Relaxed structures: Pmc21 AlInN2(100) [wurtzite (11-20)] on R-3m NaLuS2(10-14)

2 cells of AlInN2(100) on 2 of NaLuS2(10-14), with [011] along [1-210]; the film is strained by +3.2% and −4.2% in the plane and +0.9% along its normal. The learned potential PET-MAD placed the film on the substrate, for up to three pairs of terminations. DFT then relaxed up to 6 Å on each side of the interface, with the rest of the substrate held and the rest of the film rigid, and the same atoms of each slab alone.

The interface (24 Al, 24 In, 14 Lu, 48 N, 14 Na and 28 S atoms), relaxed in r2SCAN+rVV10:
152
Lattice="7.7297 0 0 0 7.9165 0 0 0 50.4" pbc="T T F"
S 1.936 6.633 6.677
S 5.801 6.633 6.677
Na 0.004 4.527 6.793
Na 3.869 4.527 6.793
S 1.935 2.329 6.904
S 5.8 2.329 6.904
Lu 0.002 0.44 7.005
Lu 3.867 0.44 7.005
S 0.001 0.579 9.574
S 3.866 0.579 9.574
Lu 1.933 2.466 9.577
Lu 5.798 2.466 9.577
Na 1.932 6.378 9.558
Na 5.797 6.378 9.558
S 0.001 4.301 9.674
S 3.865 4.301 9.674
S 1.932 2.478 12.272
S 5.797 2.478 12.272
Na 0 0.369 12.36
Na 3.865 0.369 12.36
Lu 0 4.328 12.36
Lu 3.865 4.328 12.36
S 1.932 6.177 12.449
S 5.797 6.177 12.449
S 0 4.365 15.037
S 3.865 4.365 15.037
Na 1.932 2.256 15.125
Na 5.797 2.256 15.125
Lu 1.932 6.214 15.125
Lu 5.797 6.214 15.125
S 0 0.148 15.213
S 3.865 0.148 15.213
S 1.932 6.252 17.801
S 5.797 6.252 17.801
Lu 0 0.185 17.889
Lu 3.865 0.185 17.889
Na 0 4.143 17.889
Na 3.865 4.143 17.889
S 1.932 2.034 17.978
S 5.797 2.034 17.978
S 3.872 0.24 20.56
S 7.721 0.229 20.554
Lu 1.923 2.079 20.643
Lu 5.802 2.087 20.645
Na 1.94 6.034 20.639
S 0.01 3.921 20.719
S 3.859 3.889 20.733
Na 5.785 6.024 20.66
S 1.874 2.054 23.352
S 5.879 2.154 23.388
Lu 0.033 4.041 23.443
Na 0.004 7.905 23.366
Na 3.86 7.905 23.366
Lu 3.866 3.973 23.45
S 5.751 5.755 23.521
S 2.025 5.887 23.453
N 3.718 3.297 25.515
N 0.646 4.117 25.53
N 4.563 0.187 25.564
N 7.599 7.228 25.578
Al 5.001 1.935 25.701
Al 1.944 2.791 25.71
Al 1.15 5.941 25.684
Al 5.833 6.783 25.683
In 3.205 0.077 27.154
In 7.63 0.679 27.156
N 1.753 1.742 27.234
N 6.046 2.202 27.236
In 7.041 4.075 27.191
In 3.781 4.65 27.186
N 5.607 5.708 27.24
N 2.187 6.119 27.238
N 4.523 0.211 28.861
Al 5.078 2.009 28.88
Al 1.908 2.718 28.883
N 3.684 3.308 28.854
N 0.664 4.168 28.854
Al 1.212 5.974 28.881
Al 5.775 6.687 28.884
N 7.553 7.273 28.865
In 3.203 0.107 30.523
In 7.614 0.69 30.524
N 1.735 1.745 30.523
N 6.027 2.207 30.524
In 7.068 4.066 30.523
In 3.749 4.648 30.524
N 5.6 5.703 30.523
N 2.162 6.165 30.524
N 4.528 0.212 32.182
Al 5.078 2.026 32.183
Al 1.899 2.71 32.182
N 3.668 3.314 32.183
N 0.663 4.17 32.182
Al 1.213 5.984 32.183
Al 5.764 6.668 32.182
N 7.533 7.273 32.183
In 3.203 0.107 33.841
In 7.614 0.69 33.842
N 1.735 1.745 33.841
N 6.027 2.207 33.842
In 7.068 4.066 33.841
In 3.749 4.648 33.842
N 5.6 5.703 33.841
N 2.162 6.165 33.842
N 4.528 0.212 35.5
Al 5.078 2.026 35.501
Al 1.899 2.71 35.5
N 3.668 3.314 35.501
N 0.663 4.17 35.5
Al 1.213 5.984 35.501
Al 5.764 6.668 35.5
N 7.533 7.273 35.501
In 3.203 0.107 37.159
In 7.614 0.69 37.16
N 1.735 1.745 37.159
N 6.027 2.207 37.16
In 7.068 4.066 37.159
In 3.749 4.648 37.16
N 5.6 5.703 37.159
N 2.162 6.165 37.16
N 4.528 0.212 38.818
Al 5.078 2.026 38.819
Al 1.899 2.71 38.819
N 3.668 3.314 38.819
N 0.663 4.17 38.818
Al 1.213 5.984 38.819
Al 5.764 6.668 38.819
N 7.533 7.273 38.819
In 3.2 0.108 40.471
In 7.612 0.68 40.474
N 1.732 1.752 40.464
N 6.022 2.195 40.469
In 7.064 4.066 40.471
In 3.747 4.639 40.474
N 5.597 5.71 40.464
N 2.157 6.153 40.469
Al 5.092 2.007 42.146
Al 1.909 2.696 42.142
Al 1.227 5.966 42.146
Al 5.774 6.654 42.142
N 4.542 0.204 42.16
N 3.681 3.29 42.163
N 0.678 4.162 42.16
N 7.545 7.248 42.163
In 3.068 0.106 43.688
In 7.607 0.82 43.684
N 1.757 1.696 43.719
N 6.061 2.177 43.737
In 6.932 4.064 43.688
In 3.742 4.778 43.684
N 5.622 5.655 43.719
N 2.196 6.136 43.737

The strained slab of Pmc21 AlInN2(100) [wurtzite (11-20)] alone (24 Al, 24 In and 48 N atoms), relaxed in r2SCAN+rVV10:
96
Lattice="7.7297 0 0 0 7.9165 0 0 0 32" pbc="T T F"
N 4.578 0.185 6.892
N 3.723 3.245 6.878
N 0.713 4.143 6.892
N 7.588 7.203 6.878
Al 4.896 1.929 7.184
Al 1.986 2.917 7.179
Al 1.031 5.887 7.184
Al 5.851 6.875 7.179
In 3.196 0.079 8.508
In 7.656 0.679 8.501
In 7.061 4.037 8.508
In 3.791 4.637 8.501
N 1.75 1.738 8.617
N 6.058 2.178 8.624
N 5.615 5.696 8.617
N 2.193 6.136 8.624
N 4.518 0.21 10.225
N 3.686 3.319 10.224
N 0.653 4.169 10.225
N 7.551 7.277 10.224
Al 5.074 2.012 10.264
Al 1.909 2.727 10.264
Al 1.209 5.97 10.264
Al 5.774 6.686 10.265
In 3.202 0.108 11.896
In 7.613 0.691 11.897
N 1.734 1.746 11.895
N 6.026 2.208 11.897
In 7.067 4.066 11.896
In 3.748 4.649 11.897
N 5.599 5.704 11.895
N 2.161 6.166 11.897
N 4.527 0.213 13.555
Al 5.077 2.027 13.555
Al 1.898 2.711 13.555
N 3.667 3.315 13.556
N 0.662 4.171 13.555
Al 1.212 5.985 13.555
Al 5.763 6.669 13.555
N 7.532 7.273 13.556
In 3.202 0.108 15.214
In 7.613 0.691 15.215
N 1.734 1.746 15.213
N 6.026 2.208 15.215
In 7.067 4.066 15.214
In 3.748 4.649 15.215
N 5.599 5.704 15.213
N 2.161 6.166 15.215
N 4.527 0.213 16.873
Al 5.077 2.027 16.873
Al 1.898 2.711 16.873
N 3.667 3.315 16.874
N 0.662 4.171 16.873
Al 1.212 5.985 16.873
Al 5.763 6.669 16.873
N 7.532 7.273 16.874
In 3.202 0.108 18.532
In 7.613 0.691 18.533
N 1.734 1.746 18.532
N 6.026 2.208 18.533
In 7.067 4.066 18.532
In 3.748 4.649 18.533
N 5.599 5.704 18.532
N 2.161 6.166 18.533
N 4.527 0.213 20.191
Al 5.077 2.027 20.191
Al 1.898 2.711 20.191
N 3.667 3.315 20.192
N 0.662 4.171 20.191
Al 1.212 5.985 20.191
Al 5.763 6.669 20.191
N 7.532 7.273 20.192
In 3.199 0.109 21.844
In 7.611 0.681 21.846
N 1.731 1.753 21.837
N 6.021 2.196 21.841
In 7.063 4.067 21.844
In 3.746 4.64 21.846
N 5.596 5.711 21.837
N 2.156 6.154 21.841
N 4.541 0.205 23.533
Al 5.091 2.008 23.519
Al 1.908 2.697 23.515
N 3.68 3.291 23.535
N 0.676 4.163 23.533
Al 1.226 5.966 23.519
Al 5.773 6.655 23.515
N 7.545 7.249 23.535
In 3.067 0.106 25.061
In 7.606 0.821 25.056
N 1.756 1.697 25.092
N 6.06 2.178 25.11
In 6.931 4.065 25.061
In 3.741 4.779 25.056
N 5.621 5.655 25.092
N 2.195 6.137 25.11

The interface (24 Al, 24 In, 14 Lu, 48 N, 14 Na and 28 S atoms), relaxed in r2SCAN+rVV10:
152
Lattice="7.7297 0 0 0 7.9165 0 0 0 50.4" pbc="T T F"
S 1.936 6.633 6.52
S 5.801 6.633 6.52
Na 0.004 4.527 6.637
Na 3.869 4.527 6.637
S 1.935 2.329 6.748
S 5.8 2.329 6.748
Lu 0.002 0.44 6.848
Lu 3.867 0.44 6.848
S 0.001 0.579 9.418
S 3.866 0.579 9.418
Lu 1.933 2.466 9.421
Lu 5.798 2.466 9.421
Na 1.932 6.378 9.402
Na 5.797 6.378 9.402
S 0.001 4.301 9.518
S 3.865 4.301 9.518
S 1.932 2.478 12.116
S 5.797 2.478 12.116
Na 0 0.369 12.204
Na 3.865 0.369 12.204
Lu 0 4.328 12.204
Lu 3.865 4.328 12.204
S 1.932 6.177 12.293
S 5.797 6.177 12.293
S 0 4.365 14.88
S 3.865 4.365 14.88
Na 1.932 2.256 14.969
Na 5.797 2.256 14.969
Lu 1.932 6.214 14.969
Lu 5.797 6.214 14.969
S 0 0.148 15.057
S 3.865 0.148 15.057
S 1.932 6.252 17.645
S 5.797 6.252 17.645
Lu 0 0.185 17.733
Lu 3.865 0.185 17.733
Na 0 4.143 17.733
Na 3.865 4.143 17.733
S 1.932 2.034 17.822
S 5.797 2.034 17.822
S 0 0.233 20.41
S 3.862 0.231 20.408
Na 5.792 6.013 20.446
Lu 1.931 2.089 20.468
Lu 5.794 2.092 20.463
Na 1.929 6.016 20.465
S -0.001 3.892 20.631
S 3.864 3.901 20.62
S 5.795 2.049 23.162
S 1.988 2.098 23.189
S 5.849 5.803 23.214
S 1.931 5.757 23.255
Na 3.88 7.912 23.329
Na 7.685 7.871 23.323
Lu 0.015 3.969 23.437
Lu 3.884 3.98 23.425
N 7.641 3.588 25.618
N 4.2 4.027 25.612
In 5.193 5.999 25.646
In 1.899 6.585 25.649
N 0.334 0.093 25.718
In 1.333 1.918 25.672
In 5.763 2.526 25.683
N 3.771 7.542 25.74
N 1.842 5.143 27.233
Al 3.927 0.591 27.3
N 5.711 1.189 27.29
N 2.716 2.08 27.261
Al 3.253 3.88 27.254
Al 0.072 4.557 27.256
N 6.568 6.008 27.256
Al 7.132 7.821 27.294
In 1.365 1.97 28.931
In 5.768 2.552 28.945
N 7.629 3.611 28.933
N 4.184 4.061 28.933
In 5.226 5.935 28.93
In 1.907 6.483 28.916
N 0.331 0.09 28.963
N 3.755 7.563 28.968
Al 3.93 0.607 30.595
N 5.699 1.212 30.595
N 2.693 2.068 30.594
Al 3.244 3.881 30.595
Al 0.065 4.566 30.595
N 1.834 5.17 30.595
N 6.558 6.026 30.594
Al 7.108 7.84 30.595
N 0.328 0.105 32.254
In 1.369 1.963 32.253
In 5.78 2.546 32.254
N 7.631 3.6 32.253
N 4.193 4.063 32.254
In 5.234 5.921 32.253
In 1.915 6.504 32.254
N 3.766 7.559 32.253
Al 3.93 0.607 33.913
N 5.699 1.212 33.913
N 2.693 2.068 33.912
Al 3.244 3.881 33.913
Al 0.065 4.566 33.913
N 1.834 5.17 33.913
N 6.558 6.026 33.912
Al 7.108 7.84 33.913
N 0.328 0.105 35.572
In 1.369 1.963 35.571
In 5.78 2.546 35.572
N 7.631 3.6 35.571
N 4.193 4.063 35.572
In 5.234 5.921 35.571
In 1.915 6.504 35.572
N 3.766 7.559 35.571
Al 3.93 0.607 37.231
N 5.699 1.212 37.231
N 2.693 2.068 37.23
Al 3.244 3.881 37.231
Al 0.065 4.566 37.231
N 1.834 5.17 37.231
N 6.558 6.026 37.23
Al 7.108 7.84 37.231
N 0.328 0.105 38.89
In 1.369 1.963 38.889
In 5.78 2.546 38.891
N 7.631 3.6 38.889
N 4.193 4.063 38.89
In 5.234 5.921 38.889
In 1.915 6.504 38.891
N 3.766 7.559 38.889
Al 3.939 0.622 40.516
Al 3.243 3.867 40.519
Al 0.074 4.58 40.516
Al 7.108 7.825 40.519
N 5.716 1.216 40.56
N 2.681 2.065 40.558
N 1.851 5.174 40.56
N 6.546 6.023 40.558
N 0.366 0.072 42.161
N 7.644 3.584 42.164
N 4.231 4.03 42.161
N 3.779 7.542 42.164
In 1.366 1.924 42.275
In 5.829 2.526 42.286
In 5.231 5.883 42.275
In 1.964 6.485 42.286
Al 4.022 0.807 43.591
Al 3.067 3.773 43.59
Al 0.158 4.765 43.591
Al 6.932 7.732 43.59
N 5.758 1.129 43.897
N 2.75 2.031 43.883
N 1.893 5.087 43.897
N 6.615 5.99 43.883

The strained slab of Pmc21 AlInN2(100) [wurtzite (11-20)] alone (24 Al, 24 In and 48 N atoms), relaxed in r2SCAN+rVV10:
96
Lattice="7.7297 0 0 0 7.9165 0 0 0 32" pbc="T T F"
N 0.37 0.087 6.894
In 1.25 1.972 6.917
In 5.764 2.657 6.92
N 7.642 3.55 6.906
N 4.235 4.045 6.894
In 5.115 5.931 6.916
In 1.899 6.616 6.92
N 3.777 7.508 6.906
Al 3.936 0.592 8.482
N 5.711 1.183 8.458
N 2.717 2.063 8.46
Al 3.262 3.868 8.48
Al 0.071 4.55 8.482
N 1.846 5.141 8.459
N 6.582 6.022 8.46
Al 7.127 7.826 8.48
In 1.366 1.973 10.143
In 5.77 2.536 10.142
In 5.231 5.931 10.143
In 1.905 6.494 10.143
N 0.324 0.097 10.165
N 7.624 3.609 10.166
N 4.189 4.056 10.165
N 3.759 7.568 10.166
Al 3.929 0.608 11.807
N 5.698 1.213 11.808
N 2.693 2.068 11.807
Al 3.243 3.882 11.808
Al 0.064 4.566 11.807
N 1.833 5.171 11.808
N 6.557 6.027 11.807
Al 7.107 7.841 11.808
N 0.327 0.106 13.467
In 1.368 1.964 13.466
In 5.779 2.546 13.467
N 7.63 3.601 13.466
N 4.192 4.064 13.467
In 5.233 5.922 13.466
In 1.914 6.505 13.467
N 3.765 7.56 13.466
Al 3.929 0.608 15.126
N 5.698 1.213 15.126
N 2.693 2.068 15.125
Al 3.243 3.882 15.126
Al 0.064 4.566 15.126
N 1.833 5.171 15.126
N 6.557 6.027 15.125
Al 7.107 7.841 15.126
N 0.327 0.106 16.785
In 1.368 1.964 16.784
In 5.779 2.546 16.785
N 7.63 3.601 16.784
N 4.192 4.064 16.785
In 5.233 5.922 16.784
In 1.914 6.505 16.785
N 3.765 7.56 16.784
Al 3.929 0.608 18.444
N 5.698 1.213 18.444
N 2.693 2.068 18.443
Al 3.243 3.882 18.444
Al 0.064 4.566 18.444
N 1.833 5.171 18.444
N 6.557 6.027 18.443
Al 7.107 7.841 18.444
N 0.327 0.106 20.103
In 1.368 1.964 20.102
In 5.779 2.546 20.104
N 7.63 3.601 20.102
N 4.192 4.064 20.103
In 5.233 5.922 20.102
In 1.914 6.505 20.104
N 3.765 7.56 20.102
Al 3.938 0.623 21.729
Al 3.242 3.868 21.732
Al 0.074 4.581 21.729
Al 7.107 7.826 21.732
N 5.715 1.216 21.773
N 2.68 2.066 21.771
N 1.85 5.175 21.773
N 6.545 6.024 21.771
N 0.365 0.073 23.374
N 7.643 3.585 23.377
N 4.23 4.031 23.374
N 3.779 7.543 23.377
In 1.365 1.925 23.488
In 5.828 2.527 23.499
In 5.23 5.884 23.488
In 1.964 6.486 23.499
Al 4.022 0.808 24.804
Al 3.066 3.774 24.803
Al 0.157 4.766 24.804
Al 6.931 7.732 24.803
N 5.757 1.13 25.109
N 2.749 2.032 25.096
N 1.893 5.088 25.109
N 6.614 5.99 25.096
